Relaxed point defects in PtSiS (P21)

Each is one defect in a periodic cell, named by the atoms that it adds and removes. Nearby atoms may have rearranged, and its site needn't be the most stable one. Unless it was free, the lattice is the bulk crystal's, which may come from another functional.

One S vacancy (Pt32S31Si32), loosely relaxed in r2SCAN:
95
Lattice="-1.6676 0 11.7858 -10.9098 0 -5.8906 -0.8338 -11.5099 5.8929" pbc="T T T"
S -8.765 -0.764 -4.262
S -6.17 -0.779 -2.188
Si -10.869 -2.06 -2.109
Pt -8.575 -1.39 -1.867
Pt -11.475 -4.276 -1.513
Si -9.213 -4.928 -1.264
Si -5.15 -2.022 -0.688
Si -8.26 -7.741 0.415
Si -8.253 -2.018 0.411
Si -6.587 -4.891 0.683
S -11.299 -9.384 0.9
S -11.287 -3.667 0.913
Pt -8.857 -9.996 0.967
Pt -8.833 -4.282 0.974
Si -2.533 -2.049 1.282
Pt -6.173 -7.131 1.38
Pt -6.147 -1.386 1.383
Pt -0.271 -1.393 1.521
S -9.613 -0.772 1.64
Pt -3.177 -4.261 1.867
S -5.578 -9.406 2.188
S -5.571 -3.657 2.191
S -3.915 -0.777 2.447
S -3.903 -6.539 2.46
S -8.671 -9.407 3.433
S -8.673 -3.675 3.429
S -7.03 -6.522 3.673
S -7.004 -0.784 3.705
Si -11.684 -7.804 3.772
Si -11.696 -2.062 3.786
Pt -9.435 -7.148 3.995
Pt -9.403 -1.388 4.028
S -2.972 -9.393 4.262
S -2.973 -3.642 4.265
Pt -12.308 -10.023 4.369
Pt -12.317 -4.271 4.378
Pt -6.43 -10.007 4.503
Pt -6.436 -4.257 4.505
Si -10.045 -10.677 4.597
Si -10.058 -4.948 4.575
Pt -3.711 -7.137 4.926
Pt -3.724 -1.392 4.925
S -1.223 -6.52 5.047
S -1.269 -0.764 4.994
Si -5.997 -7.757 5.186
Si -5.988 -2.022 5.211
Si -4.326 -10.657 5.477
Si -4.327 -4.902 5.483
Si -9.094 -7.781 6.284
Si -9.085 -2.036 6.301
Si -7.423 -10.651 6.57
Si -7.434 -4.893 6.567
S -12.146 -9.395 6.79
Pt -9.697 -4.273 6.846
S -12.146 -3.64 6.797
Pt -9.688 -10.023 6.852
Si -3.362 -7.797 7.175
Si -3.364 -2.054 7.178
Pt -6.992 -7.132 7.263
Pt -6.984 -1.381 7.277
Pt -1.075 -7.143 7.43
Pt -1.102 -1.403 7.414
S -10.439 -6.52 7.521
Pt -4.008 -10.008 7.756
Pt -4.005 -4.263 7.761
Si -1.711 -10.681 7.999
Si -1.702 -4.944 8.013
S -6.412 -9.409 8.077
S -6.416 -3.659 8.077
S -4.739 -6.537 8.345
S -4.743 -0.785 8.346
S -9.503 -9.418 9.336
S -9.508 -3.672 9.331
S -7.841 -6.535 9.595
Si -12.526 -7.814 9.678
Pt -10.24 -7.136 9.93
S -3.81 -9.396 10.158
S -3.814 -3.64 10.156
Pt -13.14 -10.03 10.264
Pt -7.264 -10.016 10.403
Pt -7.264 -4.259 10.4
Si -10.88 -10.684 10.503
Pt -4.558 -7.148 10.822
Pt -4.556 -1.39 10.816
S -2.105 -6.521 10.892
S -2.102 -0.761 10.886
Si -6.825 -7.775 11.102
Si -5.16 -10.663 11.377
Si -5.161 -4.907 11.376
Si -8.262 -10.651 12.471
Si -4.201 -7.807 13.074
Pt -1.942 -7.149 13.309
Pt -4.847 -10.019 13.655
Si -2.554 -10.693 13.891
Si -2.555 -4.934 13.901

One S vacancy (Pt32S31Si32, charge +2), loosely relaxed in r2SCAN:
95
Lattice="-1.6676 0 11.7858 -10.9098 0 -5.8906 -0.8338 -11.5099 5.8929" pbc="T T T"
S -8.767 -0.749 -4.265
S -6.166 -0.778 -2.186
Si -10.871 -2.058 -2.115
Pt -8.571 -1.385 -1.882
Pt -11.474 -4.27 -1.515
Si -9.205 -4.896 -1.286
Si -5.14 -2.022 -0.69
Si -8.043 -7.944 0.227
Si -8.229 -1.962 0.391
Si -6.58 -4.861 0.673
S -11.309 -9.367 0.904
S -11.287 -3.671 0.912
Pt -8.85 -9.998 0.964
Pt -8.818 -4.215 0.957
Si -2.531 -2.049 1.28
Pt -6.199 -7.128 1.387
Pt -6.139 -1.388 1.386
Pt -0.271 -1.388 1.52
S -9.602 -0.763 1.625
Pt -3.178 -4.258 1.877
S -5.58 -9.408 2.196
S -5.563 -3.653 2.197
S -3.916 -0.777 2.446
S -3.927 -6.533 2.47
S -8.677 -9.4 3.449
S -8.669 -3.672 3.427
S -7.051 -6.524 3.686
S -7.001 -0.78 3.71
Si -11.728 -7.813 3.796
Si -11.701 -2.061 3.787
Pt -9.403 -1.39 4.027
Pt -9.439 -7.155 4.054
S -2.97 -9.393 4.266
S -2.968 -3.639 4.266
Pt -12.323 -10.031 4.378
Pt -12.326 -4.267 4.383
Pt -6.428 -10.011 4.502
Pt -6.435 -4.258 4.497
Si -10.063 -10.682 4.582
Si -10.069 -4.927 4.596
Pt -3.697 -7.133 4.929
Pt -3.721 -1.393 4.924
S -1.223 -6.512 5.049
S -1.27 -0.769 5.001
Si -5.987 -7.77 5.183
Si -5.983 -2.025 5.21
Si -4.323 -10.665 5.48
Si -4.326 -4.893 5.481
Si -9.086 -7.795 6.346
Si -9.08 -2.03 6.303
Si -7.416 -10.655 6.57
Si -7.429 -4.884 6.564
Pt -9.698 -10.036 6.838
S -12.153 -9.402 6.797
S -12.146 -3.634 6.797
Pt -9.694 -4.263 6.854
Si -3.428 -7.814 7.175
Si -3.367 -2.054 7.176
Pt -6.984 -7.13 7.259
Pt -6.978 -1.391 7.283
Pt -1.138 -7.151 7.424
Pt -1.104 -1.406 7.416
S -10.448 -6.509 7.51
Pt -4.014 -10.017 7.767
Pt -4.015 -4.259 7.763
Si -1.714 -10.685 8.009
Si -1.724 -4.931 8.018
S -6.419 -9.412 8.083
S -6.409 -3.658 8.077
S -4.741 -0.786 8.348
S -4.748 -6.53 8.359
S -9.513 -9.425 9.329
S -9.495 -3.659 9.314
S -7.829 -6.528 9.585
Si -12.539 -7.821 9.68
Pt -10.239 -7.13 9.905
S -3.815 -9.399 10.165
S -3.813 -3.637 10.157
Pt -13.148 -10.032 10.272
Pt -7.27 -10.015 10.407
Pt -7.253 -4.258 10.394
Si -10.899 -10.699 10.494
Pt -4.553 -7.143 10.833
Pt -4.55 -1.39 10.815
S -2.124 -6.511 10.907
S -2.104 -0.76 10.891
Si -6.805 -7.772 11.091
Si -5.16 -10.668 11.382
Si -5.156 -4.9 11.384
Si -8.238 -10.677 12.48
Si -4.209 -7.81 13.086
Pt -1.949 -7.15 13.318
Pt -4.85 -10.022 13.66
Si -2.56 -10.7 13.898
Si -2.557 -4.927 13.902

One S vacancy (Pt32S31Si32, charge -2), relaxed in r2SCAN:
95
Lattice="-1.6676 0 11.7858 -10.9098 0 -5.8906 -0.8338 -11.5099 5.8929" pbc="T T T"
S -8.772 -0.755 -4.262
S -6.171 -0.774 -2.196
Si -10.861 -2.062 -2.099
Pt -8.575 -1.383 -1.86
Pt -11.461 -4.285 -1.515
Si -9.201 -4.968 -1.285
Si -5.158 -2.021 -0.693
Si -8.27 -2.06 0.416
Si -8.344 -7.524 0.47
Si -6.566 -4.924 0.665
S -11.303 -9.371 0.911
Pt -8.807 -4.354 0.933
S -11.273 -3.704 0.924
Pt -8.859 -9.947 0.967
Si -2.533 -2.049 1.287
Pt -6.131 -7.132 1.364
Pt -6.156 -1.39 1.373
Pt -0.27 -1.393 1.531
S -9.61 -0.785 1.627
Pt -3.167 -4.264 1.865
S -5.574 -9.4 2.189
S -5.574 -3.664 2.177
S -3.866 -6.537 2.473
S -3.913 -0.791 2.456
S -8.682 -9.388 3.434
S -8.684 -3.698 3.414
S -7.056 -6.522 3.668
S -7.01 -0.79 3.695
Si -11.673 -7.798 3.773
Si -11.694 -2.065 3.793
Pt -9.455 -7.162 4.038
Pt -9.406 -1.386 4.025
S -2.976 -9.393 4.266
S -2.968 -3.645 4.267
Pt -12.308 -10.021 4.374
Pt -12.322 -4.269 4.385
Pt -6.438 -9.999 4.501
Pt -6.443 -4.264 4.504
Si -10.041 -10.671 4.607
Si -10.067 -4.969 4.57
Pt -3.727 -7.135 4.924
Pt -3.725 -1.396 4.929
S -1.22 -6.519 5.046
S -1.267 -0.771 5.002
Si -6.015 -7.742 5.189
Si -5.997 -2.024 5.205
Si -4.335 -10.651 5.478
Si -4.332 -4.906 5.479
Si -9.07 -7.784 6.284
Si -9.095 -2.024 6.299
Si -7.426 -10.654 6.57
Si -7.434 -4.896 6.571
S -12.141 -9.404 6.795
Pt -9.694 -4.265 6.836
S -12.143 -3.639 6.803
Pt -9.68 -10.023 6.865
Si -3.37 -7.8 7.171
Si -3.362 -2.059 7.179
Pt -6.983 -7.129 7.282
Pt -6.994 -1.363 7.266
Pt -1.098 -1.419 7.421
Pt -1.117 -7.171 7.467
S -10.428 -6.519 7.48
Pt -4.018 -10.013 7.757
Pt -4.004 -4.264 7.758
Si -1.712 -10.675 8.001
Si -1.703 -4.972 8.026
S -6.406 -9.412 8.076
S -6.416 -3.645 8.069
S -4.73 -6.536 8.349
S -4.742 -0.784 8.343
S -9.496 -9.419 9.324
S -9.51 -3.674 9.327
S -7.839 -6.54 9.587
Si -12.508 -7.806 9.682
Pt -10.224 -7.144 9.9
S -3.811 -9.4 10.159
S -3.82 -3.637 10.158
Pt -13.133 -10.025 10.265
Pt -7.261 -10.013 10.397
Pt -7.257 -4.26 10.388
Si -10.864 -10.664 10.517
Pt -4.559 -7.15 10.814
Pt -4.561 -1.386 10.818
S -2.106 -6.522 10.896
S -2.1 -0.76 10.888
Si -6.831 -7.776 11.103
Si -5.166 -10.663 11.376
Si -5.161 -4.911 11.372
Si -8.281 -10.615 12.463
Si -4.194 -7.802 13.074
Pt -1.931 -7.152 13.306
Pt -4.837 -10.021 13.654
Si -2.545 -10.699 13.896
Si -2.545 -4.942 13.904

One S vacancy (Pt32S31Si32, charge -4), relaxed in r2SCAN:
95
Lattice="-1.6676 0 11.7858 -10.9098 0 -5.8906 -0.8338 -11.5099 5.8929" pbc="T T T"
S -8.786 -0.771 -4.269
S -6.172 -0.768 -2.203
Si -10.852 -2.066 -2.101
Pt -8.586 -1.39 -1.836
Pt -11.461 -4.287 -1.514
Si -9.202 -4.977 -1.237
Si -5.172 -2.007 -0.682
Si -8.267 -2.043 0.423
Si -8.392 -7.556 0.514
Si -6.61 -4.917 0.673
Pt -8.832 -9.962 0.91
S -11.297 -9.385 0.919
Pt -8.827 -4.282 0.945
S -11.26 -3.709 0.928
Si -2.531 -2.043 1.297
Pt -6.139 -7.124 1.353
Pt -6.167 -1.366 1.374
Pt -0.268 -1.407 1.528
S -9.628 -0.752 1.636
Pt -3.166 -4.262 1.867
S -5.573 -9.405 2.186
S -5.571 -3.657 2.173
S -3.86 -6.532 2.482
S -3.868 -0.781 2.481
S -8.689 -9.409 3.43
S -8.685 -3.713 3.404
S -7.057 -6.524 3.652
S -7.009 -0.788 3.689
Si -11.667 -7.81 3.774
Si -11.689 -2.068 3.788
Pt -9.451 -7.176 4.027
Pt -9.403 -1.395 4.014
S -2.971 -9.392 4.267
S -2.977 -3.643 4.272
Pt -12.307 -10.028 4.373
Pt -12.318 -4.275 4.378
Pt -6.437 -9.999 4.498
Pt -6.444 -4.261 4.499
Si -10.037 -10.685 4.611
Si -10.06 -4.979 4.565
Pt -3.726 -7.132 4.926
Pt -3.727 -1.396 4.937
S -1.216 -6.523 5.05
S -1.269 -0.78 5
Si -6.017 -7.741 5.18
Si -6.001 -2.021 5.201
Si -4.334 -10.648 5.478
Si -4.335 -4.904 5.478
Si -9.07 -7.78 6.278
Si -9.115 -2.022 6.299
Si -7.421 -10.644 6.574
Si -7.437 -4.886 6.567
S -12.143 -9.4 6.791
Pt -9.697 -4.272 6.827
S -12.148 -3.656 6.799
Pt -9.679 -10.01 6.87
Si -3.363 -7.803 7.17
Si -3.36 -2.066 7.181
Pt -6.985 -7.12 7.274
Pt -6.998 -1.367 7.26
Pt -1.101 -1.415 7.424
Pt -1.107 -7.184 7.473
S -10.429 -6.516 7.47
Pt -4.002 -10.013 7.755
Pt -4 -4.272 7.755
Si -1.704 -10.69 7.998
Si -1.69 -4.98 8.02
S -6.405 -9.402 8.077
S -6.417 -3.644 8.071
S -4.737 -0.786 8.345
S -4.73 -6.54 8.351
S -9.491 -9.414 9.316
S -9.522 -3.674 9.342
S -7.846 -6.535 9.586
Si -12.499 -7.806 9.686
Pt -10.229 -7.147 9.913
S -3.806 -9.401 10.159
S -3.82 -3.639 10.161
Pt -13.12 -10.03 10.26
Pt -7.248 -10.006 10.396
Pt -7.271 -4.25 10.396
Si -10.848 -10.676 10.499
Pt -4.562 -7.141 10.821
Pt -4.565 -1.386 10.822
S -2.102 -6.529 10.892
S -2.092 -0.766 10.885
Si -6.838 -7.763 11.107
Si -5.162 -10.661 11.375
Si -5.175 -4.903 11.375
Si -8.277 -10.622 12.451
Si -4.197 -7.796 13.079
Pt -1.932 -7.152 13.309
Pt -4.832 -10.02 13.652
Si -2.54 -10.698 13.896
Si -2.545 -4.943 13.907

One S vacancy (Pt32S31Si32, charge -3, atomic moments summing to 0.7 μB), relaxed in r2SCAN:
95
Lattice="-1.6676 0 11.7858 -10.9098 0 -5.8906 -0.8338 -11.5099 5.8929" pbc="T T T"
S -8.781 -0.764 -4.266
S -6.172 -0.772 -2.2
Si -10.855 -2.064 -2.1
Pt -8.579 -1.386 -1.85
Pt -11.461 -4.286 -1.515
Si -9.2 -4.974 -1.26
Si -5.166 -2.014 -0.686
Si -8.268 -2.052 0.42
Si -8.374 -7.532 0.497
Si -6.591 -4.921 0.669
Pt -8.845 -9.957 0.937
S -11.299 -9.377 0.913
Pt -8.82 -4.319 0.94
S -11.269 -3.705 0.925
Si -2.533 -2.046 1.293
Pt -6.134 -7.127 1.358
Pt -6.16 -1.375 1.375
Pt -0.269 -1.401 1.529
S -9.618 -0.766 1.631
Pt -3.168 -4.264 1.867
S -5.574 -9.403 2.186
S -5.574 -3.66 2.174
S -3.864 -6.536 2.478
S -3.891 -0.786 2.471
S -8.684 -9.399 3.428
S -8.685 -3.706 3.409
S -7.056 -6.522 3.658
S -7.01 -0.789 3.692
Si -11.668 -7.803 3.771
Si -11.691 -2.067 3.79
Pt -9.451 -7.17 4.031
Pt -9.405 -1.391 4.019
S -2.974 -9.393 4.268
S -2.972 -3.644 4.27
Pt -12.307 -10.024 4.373
Pt -12.322 -4.272 4.384
Pt -6.438 -9.999 4.498
Pt -6.444 -4.262 4.501
Si -10.038 -10.678 4.609
Si -10.064 -4.975 4.568
Pt -3.725 -7.134 4.926
Pt -3.723 -1.396 4.933
S -1.218 -6.521 5.046
S -1.267 -0.774 4.999
Si -6.016 -7.741 5.183
Si -5.998 -2.023 5.203
Si -4.335 -10.65 5.479
Si -4.334 -4.905 5.478
Si -9.069 -7.781 6.281
Si -9.106 -2.022 6.299
Si -7.424 -10.648 6.571
Si -7.436 -4.891 6.569
S -12.142 -9.402 6.792
Pt -9.696 -4.268 6.832
S -12.145 -3.648 6.803
Pt -9.68 -10.016 6.868
Si -3.365 -7.802 7.171
Si -3.36 -2.062 7.18
Pt -6.982 -7.124 7.278
Pt -6.995 -1.365 7.264
Pt -1.098 -1.416 7.421
Pt -1.111 -7.177 7.467
S -10.429 -6.517 7.475
Pt -4.011 -10.013 7.758
Pt -4.002 -4.268 7.757
Si -1.707 -10.682 7.998
Si -1.696 -4.976 8.023
S -6.405 -9.407 8.075
S -6.417 -3.645 8.07
S -4.739 -0.785 8.344
S -4.728 -6.538 8.351
S -9.492 -9.417 9.32
S -9.516 -3.674 9.334
S -7.842 -6.537 9.585
Si -12.502 -7.806 9.683
Pt -10.225 -7.145 9.907
S -3.808 -9.399 10.16
S -3.822 -3.639 10.16
Pt -13.127 -10.028 10.263
Pt -7.254 -10.012 10.394
Pt -7.265 -4.254 10.392
Si -10.855 -10.67 10.508
Pt -4.56 -7.147 10.817
Pt -4.563 -1.387 10.82
S -2.104 -6.526 10.893
S -2.096 -0.764 10.886
Si -6.836 -7.771 11.104
Si -5.163 -10.662 11.376
Si -5.17 -4.908 11.374
Si -8.28 -10.618 12.456
Si -4.195 -7.799 13.078
Pt -1.93 -7.153 13.306
Pt -4.837 -10.02 13.654
Si -2.543 -10.698 13.895
Si -2.546 -4.943 13.905

One S vacancy (Pt32S31Si32, charge -1, atomic moments summing to 0.7 μB), relaxed in r2SCAN:
95
Lattice="-1.6676 0 11.7858 -10.9098 0 -5.8906 -0.8338 -11.5099 5.8929" pbc="T T T"
S -8.773 -0.761 -4.256
S -6.171 -0.777 -2.192
Si -10.865 -2.062 -2.105
Pt -8.575 -1.391 -1.863
Pt -11.469 -4.282 -1.513
Si -9.206 -4.952 -1.272
Si -5.155 -2.023 -0.691
Si -8.26 -2.039 0.414
Si -8.319 -7.635 0.456
Si -6.578 -4.911 0.674
S -11.303 -9.374 0.906
S -11.283 -3.682 0.918
Pt -8.857 -9.977 0.965
Pt -8.825 -4.315 0.961
Si -2.534 -2.05 1.283
Pt -6.151 -7.134 1.368
Pt -6.151 -1.389 1.379
Pt -0.273 -1.395 1.526
S -9.611 -0.781 1.636
Pt -3.171 -4.263 1.868
S -5.575 -9.401 2.185
S -5.573 -3.663 2.184
S -3.917 -0.784 2.45
S -3.88 -6.537 2.472
S -8.676 -9.396 3.433
S -8.676 -3.684 3.426
S -7.042 -6.521 3.669
S -7.008 -0.786 3.7
Si -11.679 -7.8 3.771
Si -11.695 -2.062 3.789
Pt -9.443 -7.152 4.017
Pt -9.405 -1.386 4.029
S -2.973 -9.393 4.264
S -2.971 -3.643 4.267
Pt -12.308 -10.021 4.369
Pt -12.32 -4.268 4.382
Pt -6.434 -10.003 4.5
Pt -6.436 -4.262 4.504
Si -10.043 -10.675 4.6
Si -10.062 -4.956 4.573
Pt -3.715 -7.137 4.925
Pt -3.726 -1.393 4.926
S -1.22 -6.521 5.044
S -1.268 -0.767 4.995
Si -6.004 -7.75 5.184
Si -5.994 -2.023 5.208
Si -4.33 -10.653 5.476
Si -4.328 -4.905 5.482
Si -9.081 -7.784 6.284
Si -9.091 -2.027 6.304
Si -7.423 -10.652 6.569
Si -7.434 -4.894 6.568
S -12.142 -9.4 6.79
Pt -9.696 -4.268 6.839
S -12.145 -3.64 6.8
Pt -9.683 -10.026 6.856
Si -3.366 -7.8 7.174
Si -3.364 -2.056 7.178
Pt -6.985 -7.13 7.269
Pt -6.988 -1.371 7.273
Pt -1.097 -7.154 7.447
Pt -1.101 -1.409 7.417
S -10.432 -6.519 7.494
Pt -4.014 -10.011 7.756
Pt -4.005 -4.263 7.76
Si -1.713 -10.678 7.998
Si -1.703 -4.955 8.02
S -6.41 -9.409 8.074
S -6.416 -3.653 8.073
S -4.734 -6.537 8.349
S -4.742 -0.784 8.344
S -9.499 -9.418 9.327
S -9.509 -3.676 9.331
S -7.84 -6.539 9.588
Si -12.513 -7.81 9.679
Pt -10.229 -7.143 9.915
S -3.811 -9.398 10.158
S -3.817 -3.639 10.158
Pt -13.135 -10.028 10.265
Pt -7.263 -10.013 10.398
Pt -7.261 -4.261 10.394
Si -10.869 -10.672 10.51
Pt -4.558 -7.149 10.82
Pt -4.559 -1.388 10.816
S -2.105 -6.52 10.892
S -2.101 -0.761 10.887
Si -6.83 -7.775 11.103
Si -5.165 -10.661 11.375
Si -5.162 -4.909 11.375
Si -8.273 -10.631 12.465
Si -4.196 -7.803 13.077
Pt -1.934 -7.151 13.305
Pt -4.842 -10.019 13.654
Si -2.549 -10.694 13.894
Si -2.549 -4.94 13.902

One S vacancy (Pt32S31Si32, charge +1, atomic moments summing to 0.6 μB), loosely relaxed in r2SCAN:
95
Lattice="-1.6676 0 11.7858 -10.9098 0 -5.8906 -0.8338 -11.5099 5.8929" pbc="T T T"
S -8.765 -0.755 -4.263
S -6.169 -0.778 -2.187
Si -10.872 -2.057 -2.111
Pt -8.573 -1.385 -1.873
Pt -11.478 -4.272 -1.511
Si -9.211 -4.905 -1.272
Si -5.145 -2.021 -0.689
Si -8.088 -7.906 0.271
Si -8.241 -1.986 0.402
Si -6.587 -4.873 0.68
S -11.298 -9.372 0.906
S -11.29 -3.668 0.916
Pt -8.85 -10.005 0.966
Pt -8.83 -4.242 0.972
Si -2.533 -2.048 1.282
Pt -6.187 -7.133 1.385
Pt -6.143 -1.386 1.385
Pt -0.272 -1.388 1.522
S -9.61 -0.77 1.634
Pt -3.18 -4.259 1.873
S -5.578 -9.411 2.193
S -5.569 -3.654 2.195
S -3.916 -0.776 2.447
S -3.922 -6.537 2.458
S -8.678 -9.398 3.439
S -8.674 -3.673 3.432
S -7.048 -6.523 3.673
S -7.002 -0.783 3.708
Si -11.706 -7.804 3.785
Si -11.7 -2.061 3.788
Pt -9.446 -7.148 4.025
Pt -9.403 -1.391 4.027
S -2.971 -9.391 4.264
S -2.973 -3.641 4.266
Pt -12.318 -10.024 4.376
Pt -12.325 -4.265 4.385
Pt -6.431 -10.008 4.502
Pt -6.437 -4.259 4.5
Si -10.056 -10.676 4.59
Si -10.069 -4.939 4.587
Pt -3.711 -7.135 4.923
Pt -3.722 -1.393 4.923
S -1.226 -6.514 5.049
S -1.271 -0.765 4.998
Si -5.997 -7.761 5.183
Si -5.985 -2.027 5.211
Si -4.326 -10.658 5.478
Si -4.329 -4.899 5.482
Si -9.087 -7.788 6.309
Si -9.082 -2.036 6.302
Si -7.42 -10.651 6.571
Si -7.435 -4.891 6.566
Pt -9.693 -10.029 6.848
S -12.149 -9.398 6.796
S -12.148 -3.635 6.8
Pt -9.7 -4.268 6.853
Si -3.386 -7.803 7.173
Si -3.366 -2.054 7.177
Pt -6.986 -7.13 7.265
Pt -6.98 -1.391 7.282
Pt -1.102 -7.146 7.436
Pt -1.103 -1.405 7.415
S -10.443 -6.515 7.524
Pt -4.012 -10.011 7.76
Pt -4.01 -4.26 7.762
Si -1.712 -10.679 8.005
Si -1.713 -4.94 8.021
S -6.415 -9.409 8.079
S -6.414 -3.66 8.078
S -4.738 -6.534 8.35
S -4.742 -0.786 8.347
S -9.509 -9.423 9.328
S -9.502 -3.663 9.324
S -7.831 -6.531 9.589
Si -12.537 -7.814 9.68
Pt -10.239 -7.13 9.915
S -3.812 -9.396 10.159
S -3.815 -3.636 10.156
Pt -13.145 -10.028 10.271
Pt -7.265 -10.017 10.402
Pt -7.261 -4.258 10.397
Si -10.892 -10.696 10.495
Pt -4.552 -7.144 10.824
Pt -4.553 -1.388 10.815
S -2.116 -6.513 10.903
S -2.103 -0.758 10.89
Si -6.807 -7.774 11.092
Si -5.157 -10.665 11.379
Si -5.158 -4.902 11.379
Si -8.242 -10.673 12.475
Si -4.205 -7.808 13.078
Pt -1.945 -7.148 13.314
Pt -4.849 -10.02 13.658
Si -2.557 -10.696 13.896
Si -2.558 -4.93 13.903
